Relaxed structures from a DFT study of Te on Mo's site in free-standing monolayer 2H-MoTe2

They can include metastable forms and reference structures, such as a clean host or a free molecule. Learned potentials proposed many of the starting structures, and made any amorphous part.

A slab (Mo35Te73), relaxed in HSE06:
108
Lattice="21.0747 0 0 -10.5374 18.2512 0 0 0 20" pbc="T T F"
Te -0.078 2.352 8.104
Te -8.54 17.008 8.104
Te 3.507 2.025 8.22
Te 7.029 2.029 8.212
Te 10.536 2.029 8.212
Te 14.036 2.023 8.213
Te 17.554 2.029 8.229
Te 1.771 5.142 8.194
Te 5.272 5.073 8.212
Te 8.781 5.069 8.209
Te 12.287 5.07 8.208
Te 15.794 5.077 8.217
Te -1.791 5.193 8.187
Te -3.522 8.144 8.196
Te 0.002 8.149 8.209
Te 3.516 8.13 8.204
Te 7.025 8.11 8.212
Te 10.535 8.106 8.208
Te 14.046 8.109 8.21
Te -5.245 11.129 8.196
Te 5.252 11.142 8.197
Te 8.77 11.144 8.213
Te 12.295 11.14 8.217
Te -1.748 11.158 8.206
Te 1.755 11.161 8.204
Te -6.936 14.104 8.187
Te -3.479 14.179 8.209
Te 0.006 14.191 8.203
Te 3.502 14.189 8.215
Te 6.983 14.151 8.191
Te 10.534 14.187 8.228
Te -5.199 17.214 8.194
Te -1.739 17.231 8.204
Te 1.737 17.228 8.198
Te 5.209 17.223 8.19
Te 8.694 17.187 8.256
Te 0.651 0.375 9.999
Mo 5.267 3.041 9.999
Mo 8.78 3.043 9.998
Mo 12.286 3.047 9.997
Mo 15.793 3.042 9.997
Mo -1.831 3.209 9.999
Mo 1.767 3.153 9.999
Mo -3.531 6.147 9.998
Mo -0.001 6.128 9.998
Mo 3.522 6.113 9.998
Mo 7.025 6.082 9.998
Mo 10.533 6.081 9.998
Mo 14.038 6.087 9.998
Mo -5.265 9.128 9.998
Mo -1.764 9.141 9.998
Mo 1.762 9.143 9.997
Mo 5.263 9.128 9.997
Mo 8.782 9.116 9.997
Mo 12.291 9.114 9.998
Mo -6.979 12.12 9.998
Mo 6.986 12.134 9.997
Mo -3.503 12.153 9.998
Mo 0.003 12.169 9.997
Mo 3.506 12.156 9.997
Mo 10.531 12.156 9.997
Mo -8.675 15.06 9.999
Mo 8.71 15.14 9.996
Mo -5.231 15.187 9.998
Mo -1.738 15.205 9.998
Mo 1.742 15.209 9.997
Mo 5.254 15.201 9.996
Mo -6.922 18.205 9.999
Mo -3.483 18.245 9.998
Mo -0.001 18.246 9.998
Mo 3.464 18.235 9.997
Mo 6.929 18.222 9.996
Te 8.704 17.193 11.721
Te 3.508 2.025 11.779
Te 7.03 2.029 11.784
Te 10.536 2.028 11.783
Te 14.036 2.023 11.782
Te 17.554 2.027 11.765
Te 1.772 5.144 11.802
Te 5.272 5.074 11.784
Te 8.781 5.07 11.787
Te 12.287 5.07 11.787
Te 15.794 5.077 11.778
Te -1.791 5.194 11.81
Te -3.522 8.145 11.799
Te 0.003 8.149 11.786
Te 3.516 8.131 11.791
Te 7.025 8.111 11.783
Te 10.535 8.106 11.787
Te 14.046 8.109 11.785
Te -5.245 11.129 11.799
Te 5.252 11.142 11.797
Te 8.77 11.144 11.782
Te 12.294 11.14 11.778
Te -1.748 11.159 11.79
Te 1.756 11.162 11.791
Te -6.936 14.104 11.81
Te -3.479 14.179 11.786
Te 0.007 14.191 11.791
Te 3.503 14.19 11.779
Te 6.983 14.152 11.802
Te 10.533 14.187 11.766
Te -5.197 17.214 11.803
Te -1.738 17.231 11.791
Te 1.738 17.228 11.797
Te 5.209 17.223 11.802
Te -0.077 2.354 11.896
Te -8.538 17.008 11.896

A slab (Mo35Te73, net moment 4 μB), relaxed in HSE06:
108
Lattice="21.0747 0 0 -10.5374 18.2512 0 0 0 20" pbc="T T F"
Te -0.082 2.342 8.073
Te -1.777 5.226 8.138
Te -6.898 14.097 8.138
Te 6.918 14.131 8.135
Te -8.55 17.007 8.075
Te 5.161 17.174 8.135
Te 3.515 2.028 8.217
Te 7.034 2.029 8.216
Te 10.535 2.032 8.209
Te 14.048 2.018 8.216
Te 1.768 5.141 8.214
Te 5.276 5.075 8.216
Te 8.788 5.072 8.207
Te 12.297 5.067 8.218
Te 15.806 5.081 8.212
Te -3.518 8.143 8.208
Te 3.518 8.128 8.199
Te 7.029 8.105 8.209
Te 10.538 8.114 8.218
Te 14.05 8.11 8.205
Te 0.009 8.159 8.208
Te -5.243 11.13 8.208
Te 5.254 11.13 8.212
Te 12.304 11.145 8.212
Te -1.745 11.158 8.201
Te 1.75 11.156 8.203
Te 8.773 11.154 8.216
Te -3.465 14.177 8.208
Te 0 14.187 8.203
Te 3.473 14.171 8.215
Te -5.2 17.21 8.214
Te -1.738 17.231 8.199
Te 1.73 17.234 8.212
Te 17.585 2.015 8.286
Te 10.539 14.218 8.286
Te 8.643 17.155 8.348
Mo 10.523 0.005 9.999
Te 0.688 0.396 10
Mo 5.269 3.04 10
Mo 8.786 3.05 10
Mo 12.289 3.03 9.999
Mo 1.764 3.131 10
Mo 15.778 3.064 10
Mo -1.773 3.323 10
Mo -3.513 6.13 10
Mo -0.015 6.146 10
Mo 3.528 6.123 10
Mo 7.036 6.081 10
Mo 10.536 6.081 9.999
Mo 14.055 6.094 9.999
Mo 1.77 9.144 10
Mo 5.267 9.108 10
Mo 8.77 9.125 9.999
Mo 12.307 9.122 10
Mo 15.803 9.122 10
Mo -1.753 9.151 10
Mo -6.984 12.142 10
Mo 3.495 12.145 9.999
Mo 10.544 12.129 10
Mo -3.488 12.155 10
Mo 0 12.166 9.999
Mo 6.99 12.162 9.999
Mo -8.545 15.051 10
Mo 8.568 15.052 10
Mo -5.221 15.162 10
Mo -1.732 15.21 10
Mo 1.73 15.203 9.999
Mo 5.228 15.184 9.999
Mo 6.783 18.143 10
Mo -6.943 18.211 10
Mo -3.47 18.243 10
Mo 3.492 18.221 9.999
Te 17.585 2.015 11.713
Te 10.539 14.218 11.713
Te 8.643 17.155 11.652
Te 3.516 2.028 11.783
Te 7.034 2.029 11.783
Te 10.535 2.032 11.79
Te 14.048 2.018 11.783
Te 1.769 5.141 11.786
Te 5.276 5.075 11.784
Te 8.788 5.072 11.792
Te 12.297 5.067 11.781
Te 15.805 5.081 11.787
Te -3.518 8.143 11.791
Te 3.518 8.128 11.8
Te 7.029 8.105 11.79
Te 10.538 8.114 11.781
Te 14.05 8.11 11.794
Te 0.009 8.16 11.792
Te -5.242 11.13 11.791
Te 5.254 11.13 11.787
Te 12.304 11.145 11.787
Te -1.745 11.158 11.798
Te 1.75 11.156 11.796
Te 8.773 11.154 11.783
Te -3.465 14.177 11.792
Te 0 14.187 11.796
Te 3.473 14.171 11.784
Te -5.2 17.209 11.786
Te -1.738 17.231 11.8
Te 1.73 17.234 11.787
Te -0.082 2.342 11.927
Te -1.777 5.226 11.861
Te -6.898 14.097 11.861
Te 6.918 14.131 11.864
Te -8.55 17.007 11.925
Te 5.161 17.174 11.864

A slab (Mo35Te73), relaxed in HSE06:
108
Lattice="21.0747 0 0 -10.5374 18.2512 0 0 0 20" pbc="T T F"
Te -0.062 2.324 8.08
Te -8.555 17.036 8.08
Te 3.515 2.03 8.212
Te 7.033 2.03 8.214
Te 10.537 2.03 8.213
Te 14.046 2.022 8.216
Te 1.769 5.132 8.213
Te 5.275 5.075 8.214
Te 8.785 5.072 8.208
Te 12.292 5.069 8.212
Te 15.8 5.077 8.212
Te -1.782 5.189 8.166
Te -3.521 8.137 8.205
Te 0.003 8.147 8.208
Te 3.516 8.129 8.201
Te 7.027 8.111 8.212
Te 10.536 8.112 8.213
Te 14.046 8.11 8.21
Te -5.251 11.133 8.206
Te 5.25 11.138 8.203
Te 12.297 11.147 8.211
Te -1.751 11.156 8.204
Te 1.75 11.156 8.206
Te 8.774 11.154 8.216
Te -6.932 14.113 8.163
Te 6.954 14.144 8.176
Te -3.479 14.18 8.208
Te 0 14.189 8.206
Te 3.487 14.181 8.215
Te -5.208 17.217 8.213
Te -1.739 17.232 8.201
Te 1.734 17.23 8.203
Te 5.191 17.203 8.177
Te 8.639 17.154 8.214
Te 17.571 2.008 8.252
Te 10.522 14.217 8.256
Te 0.589 0.338 10.001
Mo 5.267 3.041 9.999
Mo 8.784 3.049 9.999
Mo 12.29 3.041 9.999
Mo 1.775 3.12 10
Mo 15.796 3.054 9.999
Mo -1.793 3.239 9.999
Mo -3.525 6.126 9.999
Mo -0.014 6.13 9.999
Mo 3.528 6.12 9.999
Mo 7.032 6.083 9.999
Mo 10.536 6.083 9.999
Mo 14.047 6.088 9.999
Mo -1.759 9.142 9.999
Mo 1.764 9.138 9.999
Mo 5.263 9.121 9.999
Mo 8.778 9.124 9.999
Mo 12.296 9.123 9.999
Mo 15.805 9.124 9.999
Mo -6.994 12.136 9.999
Mo 6.986 12.144 9.999
Mo -3.499 12.156 9.999
Mo -0.004 12.165 9.999
Mo 3.5 12.151 9.999
Mo 10.543 12.153 9.999
Mo -8.62 15.077 9.999
Mo 8.644 15.122 10
Mo -5.235 15.173 9.999
Mo -1.741 15.21 9.999
Mo 1.736 15.207 9.999
Mo 5.241 15.193 9.999
Mo -6.946 18.23 10
Mo -3.473 18.246 9.999
Mo -0.006 18.249 9.999
Mo 3.473 18.23 9.999
Mo 6.881 18.185 9.999
Te 17.571 2.008 11.746
Te 10.523 14.217 11.743
Te 3.515 2.03 11.787
Te 7.033 2.031 11.784
Te 10.537 2.03 11.786
Te 14.046 2.022 11.782
Te 1.769 5.133 11.786
Te 5.275 5.076 11.784
Te 8.785 5.072 11.79
Te 12.292 5.069 11.786
Te 15.8 5.077 11.787
Te -1.782 5.189 11.832
Te -3.521 8.137 11.793
Te 0.003 8.148 11.79
Te 3.516 8.129 11.797
Te 7.027 8.111 11.786
Te 10.536 8.112 11.785
Te 14.046 8.11 11.788
Te -5.251 11.133 11.793
Te 5.25 11.138 11.795
Te 12.297 11.147 11.787
Te -1.751 11.156 11.794
Te 1.75 11.156 11.792
Te 8.774 11.154 11.782
Te -6.932 14.113 11.835
Te 6.954 14.144 11.823
Te -3.479 14.18 11.79
Te 0 14.188 11.792
Te 3.487 14.181 11.783
Te -5.207 17.217 11.786
Te -1.739 17.232 11.797
Te 1.734 17.229 11.795
Te 5.191 17.203 11.821
Te 8.639 17.154 11.784
Te -0.062 2.325 11.92
Te -8.555 17.036 11.92

A slab (Mo35Te73, charge -1, net moment 1 μB), relaxed in r2SCAN+rVV10:
108
Lattice="21.2375 0 0 -10.6187 18.3922 0 0 0 20" pbc="T T F"
Te -0.068 2.335 8.063
Te -8.631 17.17 8.066
Te 3.529 2.039 8.217
Te 7.082 2.045 8.209
Te 10.619 2.045 8.208
Te 14.157 2.036 8.212
Te 17.712 2.025 8.248
Te 5.311 5.113 8.208
Te 8.852 5.112 8.206
Te 12.391 5.109 8.209
Te 15.929 5.114 8.21
Te -1.791 5.228 8.162
Te 1.778 5.171 8.203
Te -3.546 8.202 8.199
Te 0.003 8.214 8.202
Te 3.54 8.19 8.199
Te 7.08 8.177 8.208
Te 10.62 8.179 8.209
Te 14.158 8.175 8.206
Te -5.289 11.222 8.198
Te -1.764 11.244 8.199
Te 1.762 11.245 8.2
Te 5.289 11.227 8.198
Te 8.841 11.245 8.212
Te 12.392 11.24 8.21
Te -6.988 14.229 8.162
Te -3.506 14.29 8.203
Te -0.001 14.299 8.2
Te 3.515 14.292 8.21
Te 7.017 14.26 8.176
Te 10.608 14.33 8.249
Te -5.253 17.349 8.202
Te 5.238 17.341 8.177
Te 8.731 17.304 8.216
Te -1.757 17.365 8.199
Te 1.747 17.361 8.198
Te 0.575 0.335 10
Mo 5.308 3.066 10
Mo 8.849 3.069 10.001
Mo 12.385 3.065 10.001
Mo 15.919 3.075 10.001
Mo 1.769 3.151 10
Mo -1.808 3.266 10
Mo 7.081 6.132 10
Mo 10.619 6.133 10.001
Mo 14.16 6.138 10.001
Mo -3.545 6.18 10
Mo -0.009 6.183 10
Mo 3.55 6.162 10
Mo -5.306 9.199 10
Mo -1.773 9.216 10
Mo 1.774 9.213 10
Mo 5.301 9.194 10
Mo 8.846 9.196 10
Mo 12.394 9.196 10
Mo -7.039 12.234 10
Mo 3.523 12.246 10.001
Mo 7.035 12.237 10
Mo -3.526 12.25 10.001
Mo -0.003 12.261 10.001
Mo 10.621 12.251 10
Mo -8.695 15.194 10
Mo -5.271 15.297 10
Mo -1.754 15.324 10.001
Mo 1.746 15.322 10.001
Mo 5.276 15.309 10
Mo 8.725 15.254 10
Mo 6.953 18.325 10.001
Mo -7.004 18.352 10
Mo -3.509 18.387 10
Mo -0.008 18.389 10.001
Mo 3.495 18.368 10.001
Te 3.529 2.039 11.783
Te 7.082 2.045 11.792
Te 10.619 2.045 11.793
Te 14.157 2.036 11.789
Te 17.712 2.025 11.753
Te 5.311 5.113 11.792
Te 8.852 5.112 11.795
Te 12.391 5.11 11.792
Te 15.929 5.114 11.791
Te -1.791 5.228 11.838
Te 1.778 5.17 11.797
Te -3.545 8.202 11.802
Te 0.003 8.214 11.799
Te 3.54 8.19 11.802
Te 7.079 8.176 11.793
Te 10.62 8.179 11.792
Te 14.158 8.175 11.795
Te -5.289 11.222 11.802
Te -1.764 11.244 11.802
Te 1.763 11.245 11.801
Te 5.289 11.227 11.803
Te 8.841 11.245 11.789
Te 12.392 11.24 11.791
Te -6.988 14.229 11.839
Te -3.506 14.29 11.798
Te -0.001 14.298 11.801
Te 3.515 14.292 11.791
Te 7.017 14.26 11.825
Te 10.608 14.33 11.752
Te -5.253 17.349 11.798
Te 5.238 17.341 11.825
Te 8.733 17.305 11.782
Te -1.757 17.365 11.802
Te 1.747 17.361 11.803
Te -0.068 2.335 11.937
Te -8.632 17.17 11.934

A slab (Mo35Te73, charge -1, net moment 3 μB), relaxed in r2SCAN+rVV10:
108
Lattice="21.2375 0 0 -10.6187 18.3922 0 0 0 20" pbc="T T F"
Te -0.071 2.334 8.074
Te -1.785 5.258 8.13
Te -6.955 14.212 8.13
Te -8.629 17.159 8.074
Te 3.531 2.036 8.21
Te 7.086 2.044 8.211
Te 10.624 2.045 8.208
Te 14.17 2.032 8.208
Te 5.316 5.11 8.211
Te 8.858 5.111 8.202
Te 12.399 5.106 8.213
Te 15.939 5.109 8.209
Te 1.777 5.168 8.212
Te -3.542 8.203 8.203
Te 0.01 8.22 8.201
Te 3.544 8.186 8.194
Te 7.086 8.174 8.208
Te 10.624 8.181 8.213
Te 14.161 8.173 8.2
Te -5.284 11.218 8.203
Te -1.759 11.243 8.194
Te 1.764 11.241 8.199
Te 5.293 11.22 8.205
Te 12.396 11.244 8.209
Te 8.848 11.251 8.208
Te 6.988 14.246 8.153
Te -3.493 14.286 8.201
Te 0.001 14.295 8.198
Te 3.502 14.281 8.204
Te -5.252 17.343 8.212
Te 5.215 17.316 8.153
Te 8.702 17.282 8.202
Te -1.754 17.364 8.194
Te 1.747 17.362 8.205
Te 17.751 2.003 8.287
Te 10.613 14.367 8.287
Te 0.528 0.301 9.999
Mo 1.779 3.136 10
Mo 5.305 3.06 10
Mo 8.856 3.073 10
Mo 12.397 3.056 10
Mo 15.919 3.074 10
Mo -1.772 3.346 10
Mo 7.091 6.128 10
Mo 10.622 6.13 10
Mo 14.171 6.14 10
Mo -3.53 6.172 10
Mo -0.021 6.192 10
Mo 3.554 6.165 10
Mo -5.309 9.193 10
Mo -1.766 9.221 10
Mo 1.783 9.211 10
Mo 5.303 9.182 10
Mo 8.847 9.204 10
Mo 12.405 9.198 10
Mo -7.036 12.244 10
Mo -3.513 12.247 10
Mo 3.52 12.242 10
Mo 7.046 12.241 10
Mo 10.624 12.245 10
Mo -0.003 12.257 10
Mo -8.605 15.179 10
Mo 8.647 15.239 10.001
Mo -5.265 15.274 10
Mo -1.747 15.326 10
Mo 1.746 15.314 10
Mo 5.256 15.293 10.001
Mo 6.905 18.256 10.001
Mo -7.01 18.36 10
Mo -3.5 18.383 10
Mo -0.013 18.39 10
Mo 3.508 18.369 10
Te 17.751 2.004 11.713
Te 10.614 14.366 11.714
Te 3.531 2.036 11.79
Te 7.086 2.044 11.789
Te 10.624 2.045 11.792
Te 14.17 2.032 11.793
Te 5.315 5.11 11.789
Te 8.858 5.111 11.798
Te 12.4 5.106 11.787
Te 15.939 5.109 11.791
Te 1.777 5.168 11.787
Te -3.542 8.202 11.796
Te 0.01 8.22 11.799
Te 3.544 8.186 11.806
Te 7.086 8.174 11.792
Te 10.624 8.181 11.787
Te 14.161 8.173 11.8
Te -5.284 11.218 11.797
Te -1.759 11.243 11.806
Te 1.764 11.241 11.801
Te 5.293 11.22 11.796
Te 12.397 11.244 11.791
Te 8.848 11.251 11.793
Te 6.987 14.245 11.849
Te -3.493 14.286 11.798
Te 0 14.295 11.802
Te 3.502 14.28 11.796
Te -5.252 17.343 11.788
Te 5.215 17.316 11.849
Te 8.702 17.283 11.799
Te -1.755 17.364 11.806
Te 1.747 17.362 11.796
Te -0.07 2.335 11.926
Te -1.785 5.258 11.869
Te -6.955 14.212 11.87
Te -8.629 17.159 11.926

A slab (Mo35Te73, charge -1, net moment 1 μB), relaxed in r2SCAN+rVV10:
108
Lattice="21.2375 0 0 -10.6187 18.3922 0 0 0 20" pbc="T T F"
Te -8.568 17.286 8.061
Te 5.183 17.316 8.137
Te 8.569 17.286 8.072
Te 3.541 2.044 8.232
Te 7.096 2.042 8.21
Te 10.63 2.044 8.203
Te 14.172 2.037 8.208
Te 0.015 2.191 8.207
Te 5.311 5.115 8.213
Te 8.857 5.108 8.207
Te 12.403 5.104 8.212
Te 15.948 5.108 8.207
Te -1.769 5.206 8.155
Te 1.784 5.179 8.185
Te -3.537 8.199 8.204
Te 0.009 8.208 8.207
Te 3.548 8.199 8.194
Te 7.086 8.175 8.21
Te 10.626 8.17 8.204
Te 14.166 8.172 8.206
Te -5.293 11.235 8.197
Te -1.76 11.246 8.198
Te 1.767 11.245 8.201
Te 5.302 11.231 8.195
Te 8.854 11.238 8.208
Te 12.395 11.236 8.211
Te -7.031 14.272 8.204
Te -3.507 14.288 8.203
Te 0.001 14.299 8.197
Te 3.509 14.279 8.2
Te 7.036 14.271 8.211
Te 10.625 14.317 8.212
Te -5.204 17.339 8.169
Te -1.743 17.363 8.196
Te 1.746 17.362 8.204
Te 17.768 2.026 8.282
Mo 10.618 0 10
Mo 5.332 3.068 10
Mo 8.868 3.065 10
Mo 12.399 3.054 10
Mo 15.927 3.071 10
Mo 1.819 3.191 10
Mo -1.714 3.263 10
Mo 7.09 6.133 10
Mo 10.627 6.131 10
Mo 14.176 6.133 10
Mo -3.53 6.169 10
Mo -0.009 6.176 10
Mo 3.548 6.187 10
Mo -5.308 9.208 10
Mo -1.765 9.223 10
Mo 1.785 9.218 10
Mo 5.312 9.207 10
Mo 8.861 9.195 10
Mo 12.393 9.19 10
Mo -7.052 12.239 10
Mo 3.536 12.248 10
Mo 7.061 12.233 10
Mo -3.525 12.251 10
Mo 0.001 12.268 10
Mo 10.623 12.267 10
Mo -8.779 15.285 10
Mo -5.264 15.312 10
Mo -1.748 15.323 10
Mo 1.754 15.315 10
Mo 5.254 15.316 10
Mo 8.794 15.283 10
Te 10.631 17.771 10
Mo 6.853 18.27 10
Mo -6.897 18.351 10
Mo -3.49 18.373 10
Mo 3.512 18.369 10
Te 17.767 2.026 11.718
Te 3.541 2.044 11.768
Te 7.096 2.042 11.789
Te 10.63 2.044 11.796
Te 14.172 2.037 11.791
Te 0.015 2.192 11.792
Te 5.311 5.116 11.786
Te 8.857 5.108 11.792
Te 12.403 5.104 11.787
Te 15.948 5.108 11.792
Te -1.769 5.207 11.844
Te 1.784 5.179 11.814
Te -3.537 8.199 11.795
Te 0.009 8.208 11.792
Te 3.548 8.199 11.805
Te 7.086 8.175 11.789
Te 10.626 8.17 11.796
Te 14.166 8.172 11.793
Te -5.293 11.234 11.803
Te -1.76 11.246 11.801
Te 1.767 11.245 11.798
Te 5.302 11.231 11.804
Te 8.854 11.238 11.791
Te 12.395 11.236 11.789
Te -7.031 14.272 11.796
Te -3.507 14.288 11.796
Te 0.001 14.299 11.802
Te 3.509 14.279 11.799
Te 7.036 14.271 11.789
Te 10.625 14.317 11.788
Te -5.204 17.338 11.831
Te -1.742 17.363 11.803
Te 1.746 17.362 11.796
Te -8.567 17.286 11.939
Te 5.183 17.316 11.863
Te 8.569 17.286 11.928

A slab (Mo35Te73, charge -1, net moment 1 μB), relaxed in HSE06:
108
Lattice="21.0747 0 0 -10.5374 18.2512 0 0 0 20" pbc="T T F"
Te -8.499 17.145 8.071
Te 8.502 17.146 8.07
Te 7.029 2.024 8.217
Te 10.539 2.028 8.211
Te 14.048 2.024 8.216
Te 0.001 2.171 8.23
Te 5.262 5.075 8.218
Te 8.78 5.067 8.217
Te 12.297 5.067 8.217
Te 15.815 5.075 8.218
Te -1.764 5.16 8.176
Te 1.767 5.16 8.176
Te -3.515 8.14 8.206
Te 0.001 8.147 8.214
Te 3.518 8.14 8.206
Te 7.027 8.111 8.216
Te 10.539 8.106 8.211
Te 14.051 8.111 8.216
Te -5.255 11.146 8.203
Te 5.258 11.146 8.203
Te 8.781 11.149 8.217
Te 12.297 11.149 8.217
Te -1.748 11.159 8.207
Te 1.751 11.159 8.207
Te -6.975 14.158 8.213
Te -3.479 14.172 8.209
Te 0.001 14.189 8.204
Te 3.481 14.172 8.209
Te 6.979 14.159 8.215
Te 10.539 14.202 8.219
Te -5.148 17.191 8.159
Te -1.728 17.229 8.207
Te 1.731 17.228 8.207
Te 5.151 17.191 8.16
Te 3.485 2.023 8.266
Te 17.591 2.023 8.266
Mo 10.539 -0.001 10
Mo 5.288 3.049 10
Mo 8.788 3.035 10
Mo 12.29 3.035 10
Mo 15.789 3.049 10
Mo -1.752 3.211 10
Mo 1.754 3.211 10
Mo -3.512 6.136 10
Mo 0.002 6.133 10
Mo 3.515 6.136 10
Mo 7.024 6.088 10
Mo 10.539 6.084 10
Mo 14.053 6.087 10
Mo -5.269 9.138 10
Mo 5.271 9.139 10
Mo 8.787 9.122 10
Mo 12.291 9.121 10
Mo -1.76 9.151 10
Mo 1.762 9.151 10
Mo -6.999 12.141 10
Mo 7.003 12.141 10
Mo -3.502 12.154 10
Mo 0.001 12.174 10
Mo 3.504 12.155 10
Mo 10.539 12.171 10
Mo -8.715 15.159 10
Mo -5.216 15.193 10
Mo -1.736 15.201 10
Mo 1.739 15.2 10
Mo 5.217 15.192 10
Mo 8.72 15.161 10
Te 10.539 17.584 10
Mo -6.818 18.161 10
Mo -3.468 18.229 10
Mo 3.471 18.23 10
Mo 6.82 18.161 10
Te 3.485 2.023 11.734
Te 17.591 2.023 11.735
Te 7.029 2.024 11.784
Te 10.539 2.028 11.789
Te 14.048 2.024 11.784
Te 0.001 2.171 11.77
Te 5.262 5.075 11.782
Te 8.78 5.067 11.783
Te 12.297 5.067 11.783
Te 15.815 5.075 11.782
Te -1.764 5.16 11.824
Te 1.767 5.16 11.824
Te -3.515 8.14 11.794
Te 0.001 8.147 11.786
Te 3.518 8.14 11.794
Te 7.027 8.111 11.785
Te 10.539 8.106 11.789
Te 14.051 8.111 11.785
Te -5.255 11.146 11.797
Te 5.258 11.146 11.797
Te 8.781 11.149 11.784
Te 12.297 11.149 11.783
Te -1.748 11.159 11.793
Te 1.751 11.159 11.793
Te -6.975 14.158 11.787
Te -3.479 14.172 11.791
Te 0.001 14.189 11.796
Te 3.481 14.172 11.792
Te 6.979 14.159 11.786
Te 10.539 14.202 11.781
Te -5.148 17.191 11.841
Te -1.728 17.229 11.793
Te 1.731 17.228 11.793
Te 5.151 17.191 11.841
Te -8.5 17.145 11.929
Te 8.502 17.146 11.93

A slab (Mo35Te73, charge -1, net moment 3 μB), relaxed in HSE06:
108
Lattice="21.0747 0 0 -10.5374 18.2512 0 0 0 20" pbc="T T F"
Te -0.067 2.311 8.08
Te -1.774 5.223 8.124
Te -6.902 14.105 8.124
Te 6.924 14.132 8.146
Te -8.571 17.038 8.083
Te 5.163 17.182 8.146
Te 3.505 2.024 8.211
Te 7.029 2.03 8.214
Te 10.538 2.031 8.208
Te 14.055 2.017 8.205
Te 1.761 5.127 8.217
Te 5.272 5.072 8.214
Te 8.787 5.074 8.202
Te 12.3 5.068 8.213
Te 15.813 5.073 8.207
Te -3.519 8.143 8.202
Te 3.513 8.124 8.193
Te 7.027 8.111 8.208
Te 10.539 8.119 8.213
Te 14.049 8.111 8.197
Te 0.007 8.158 8.2
Te -5.246 11.134 8.202
Te 5.246 11.132 8.204
Te -1.75 11.158 8.192
Te 1.745 11.155 8.198
Te 8.774 11.164 8.205
Te 12.299 11.158 8.208
Te -3.469 14.179 8.201
Te -0.005 14.186 8.198
Te 3.468 14.17 8.201
Te 8.621 17.145 8.198
Te -5.217 17.213 8.217
Te -1.745 17.232 8.193
Te 1.727 17.229 8.204
Te 17.609 1.993 8.289
Te 10.529 14.254 8.289
Mo 10.519 -0.001 9.993
Te 0.537 0.311 10.012
Mo 5.26 3.037 9.996
Mo 12.297 3.032 9.992
Mo 1.769 3.11 9.998
Mo 8.784 3.052 9.994
Mo 15.787 3.055 9.991
Mo -1.76 3.334 9.992
Mo -3.507 6.128 9.99
Mo -0.024 6.148 9.993
Mo 3.524 6.121 9.994
Mo 7.035 6.082 9.994
Mo 10.537 6.084 9.993
Mo 14.059 6.096 9.991
Mo 1.766 9.141 9.992
Mo 5.258 9.111 9.993
Mo 8.774 9.134 9.992
Mo 12.309 9.128 9.991
Mo 15.801 9.124 9.991
Mo -1.755 9.153 9.991
Mo 3.487 12.15 9.992
Mo 6.985 12.145 9.991
Mo 10.539 12.145 9.991
Mo -6.984 12.152 9.991
Mo -3.489 12.156 9.991
Mo -0.008 12.164 9.992
Mo -8.531 15.06 9.993
Mo 8.567 15.116 9.988
Mo -5.226 15.158 9.993
Mo -1.738 15.211 9.993
Mo 1.727 15.197 9.992
Mo 5.205 15.173 9.99
Mo 6.837 18.113 9.988
Mo -6.958 18.229 9.998
Mo -3.474 18.243 9.995
Mo 3.473 18.229 9.991
Te 17.609 1.99 11.692
Te 10.527 14.255 11.692
Te 3.506 2.025 11.785
Te 7.03 2.03 11.776
Te 10.539 2.031 11.778
Te 14.056 2.017 11.778
Te 1.759 5.131 11.772
Te 5.272 5.074 11.776
Te 8.788 5.074 11.785
Te 12.301 5.069 11.771
Te 15.813 5.073 11.774
Te -3.519 8.142 11.78
Te 3.513 8.126 11.793
Te 7.028 8.112 11.778
Te 10.54 8.12 11.771
Te 14.049 8.112 11.785
Te 0.006 8.159 11.784
Te -5.246 11.134 11.78
Te 5.247 11.134 11.78
Te -1.75 11.158 11.791
Te 1.746 11.156 11.786
Te 8.774 11.165 11.778
Te 12.299 11.159 11.775
Te 6.926 14.135 11.833
Te -3.469 14.177 11.784
Te -0.004 14.186 11.786
Te 3.47 14.171 11.781
Te -5.214 17.21 11.773
Te -1.744 17.231 11.793
Te 1.728 17.229 11.78
Te 5.166 17.182 11.834
Te 8.631 17.151 11.768
Te -0.072 2.325 11.92
Te -1.776 5.224 11.859
Te -6.902 14.102 11.86
Te -8.561 17.027 11.919
